Relaxed structures: F-43m TiPtGe(110) on I-42d CuInTe2(110)

2 cells of TiPtGe(110) on 1 of CuInTe2(110), with [1-12] along [1-11]; the film is strained by +4.6% and +4.5% in the plane and −4.1% along its normal. The learned potential PET-MAD placed the film on the substrate, for up to three pairs of terminations. DFT then relaxed up to 6 Å on each side of the interface, with the rest of the substrate held and the rest of the film rigid, and the same atoms of each slab alone.

The interface (11 Cu, 22 Ge, 11 In, 22 Pt, 22 Te and 22 Ti atoms), relaxed in r2SCAN+rVV10:
110
Lattice="7.5997 0 0 -2.5272 7.1672 0 0 0 57.6" pbc="T T F"
Te 2.294 6.181 6.668
Te -0.016 2.795 6.779
In 7.072 0.182 7.602
Cu 2.158 3.858 7.588
Cu 1.48 7.069 8.932
Te 3.759 2.514 8.996
In -1.269 3.646 9.127
Te -1.065 6.421 9.297
Te 2.629 6.36 11.148
In 2.54 3.551 11.302
Cu -2.525 7.165 11.284
Te -0.084 2.565 11.451
Te -1.348 6.149 13.346
In 3.8 0 13.496
Cu -1.264 3.584 13.496
Te 3.889 2.81 13.646
Te 0.089 2.81 15.541
In 0 0 15.691
Cu 2.536 3.584 15.691
Te 2.452 6.149 15.841
Te 3.715 2.565 17.736
Cu 3.8 0 17.886
In -1.264 3.584 17.886
Te -1.174 6.394 18.037
Te 2.625 6.394 19.931
Cu 0 0 20.081
In 2.536 3.584 20.081
Te -0.084 2.565 20.232
Te -1.348 6.149 22.126
In 3.8 0 22.276
Cu -1.264 3.584 22.276
Te 3.889 2.81 22.427
Te 0.094 2.798 24.292
Cu 2.515 3.614 24.423
In -2.52 7.151 24.494
Te 2.439 6.16 24.627
Te 3.721 2.564 26.426
Cu 3.759 0.006 26.645
In 6.331 3.584 26.621
Te -1.212 6.387 26.876
Te 2.464 6.4 28.764
Te 0.021 2.554 28.898
In 3.02 3.524 28.93
Cu 5.05 7 28.985
Ti 6.248 0.834 30.925
Ti 1.088 4.524 30.936
Ge -1.346 6.237 30.906
Pt 6.254 3.573 31.075
Pt 1.163 7.108 31.09
Ge 3.88 2.518 31.166
Ti 2.351 0.883 32.962
Ge -0.05 2.616 33.002
Pt 2.391 3.584 32.957
Ti 4.927 4.51 32.954
Ge 2.495 6.207 33.009
Pt 4.947 7.15 32.977
Ti 6.157 0.917 34.995
Ge 3.719 2.643 34.983
Pt 6.211 3.57 34.992
Ti 1.096 4.498 34.984
Ge -1.339 6.222 34.997
Pt 1.146 7.151 34.996
Ti 2.368 0.91 37.001
Ge -0.082 2.643 37.002
Pt 2.404 3.574 37.003
Ti 4.904 4.494 37.001
Ge 2.454 6.227 37.002
Pt 4.94 7.157 37.003
Ti 6.168 0.91 39.015
Ge 3.718 2.643 39.015
Pt 6.204 3.574 39.016
Ti 1.104 4.494 39.015
Ge -1.345 6.227 39.015
Pt 1.14 7.157 39.016
Ti 2.368 0.91 41.028
Ge -0.082 2.643 41.029
Pt 2.404 3.574 41.03
Ti 4.904 4.494 41.028
Ge 2.454 6.227 41.029
Pt 4.94 7.157 41.03
Ti 6.168 0.91 43.041
Ge 3.718 2.643 43.042
Pt 6.204 3.574 43.043
Ti 1.104 4.494 43.041
Ge -1.345 6.227 43.042
Pt 1.14 7.157 43.043
Ti 2.368 0.91 45.055
Ge -0.082 2.643 45.055
Pt 2.404 3.574 45.057
Ti 4.904 4.494 45.055
Ge 2.454 6.227 45.055
Pt 4.94 7.157 45.057
Ti 6.175 0.908 47.063
Ge 3.721 2.643 47.052
Pt 6.211 3.569 47.066
Ti 1.112 4.492 47.063
Ge -1.342 6.226 47.052
Pt 1.148 7.152 47.066
Ge -0.047 2.624 49.022
Ge 2.489 6.207 49.022
Ti 2.338 0.937 49.063
Pt 2.396 3.582 49.08
Ti 4.875 4.521 49.063
Pt 4.932 7.166 49.08
Ge 3.858 2.555 50.938
Pt 6.214 3.577 50.907
Ge -1.205 6.139 50.938
Pt 1.151 7.161 50.907
Ti 6.059 0.999 50.954
Ti 0.995 4.583 50.954

The strained slab of F-43m TiPtGe(110) alone (22 Ge, 22 Pt and 22 Ti atoms), relaxed in r2SCAN+rVV10:
66
Lattice="7.5997 0 0 -2.5272 7.1672 0 0 0 33.6" pbc="T T F"
Ti 1.044 4.537 6.85
Ti 6.09 0.967 6.851
Ge 3.838 2.56 6.86
Ge -1.197 6.124 6.881
Pt 6.256 3.535 6.968
Pt 1.196 7.123 6.968
Pt 7.452 0 8.771
Ti 2.332 0.936 8.793
Ge -0.049 2.618 8.836
Pt 2.388 3.584 8.776
Ti 4.867 4.518 8.793
Ge 2.489 6.204 8.836
Ti 6.152 0.92 10.801
Ge 3.722 2.639 10.805
Pt 6.2 3.574 10.821
Ti 1.087 4.505 10.802
Ge -1.342 6.223 10.804
Pt 1.137 7.158 10.821
Ti 2.362 0.912 12.817
Ge -0.087 2.645 12.817
Pt 2.398 3.576 12.818
Ti 4.898 4.496 12.817
Ge 2.449 6.229 12.817
Pt 4.934 7.159 12.818
Ti 6.162 0.912 14.83
Ge 3.712 2.645 14.831
Pt 6.198 3.576 14.832
Ti 1.099 4.496 14.83
Ge -1.351 6.229 14.831
Pt 1.135 7.159 14.832
Ti 2.362 0.912 16.843
Ge -0.087 2.645 16.844
Pt 2.398 3.576 16.845
Ti 4.898 4.496 16.843
Ge 2.449 6.229 16.844
Pt 4.934 7.159 16.845
Ti 6.162 0.912 18.857
Ge 3.712 2.645 18.857
Pt 6.198 3.576 18.858
Ti 1.099 4.496 18.857
Ge -1.351 6.229 18.857
Pt 1.135 7.159 18.858
Ti 2.362 0.912 20.87
Ge -0.087 2.645 20.871
Pt 2.398 3.576 20.872
Ti 4.898 4.496 20.87
Ge 2.449 6.229 20.871
Pt 4.934 7.159 20.872
Ti 6.169 0.91 22.878
Ge 3.716 2.645 22.868
Pt 6.205 3.571 22.882
Ti 1.106 4.494 22.878
Ge -1.348 6.228 22.868
Pt 1.142 7.154 22.882
Ge -0.053 2.626 24.837
Ge 2.483 6.209 24.837
Pt 7.454 0.001 24.895
Ti 2.333 0.939 24.878
Pt 2.39 3.584 24.895
Ti 4.869 4.523 24.878
Pt 6.209 3.579 26.723
Pt 1.145 7.163 26.723
Ti 6.053 1.001 26.77
Ge 3.853 2.557 26.753
Ti 0.989 4.585 26.77
Ge -1.211 6.141 26.753
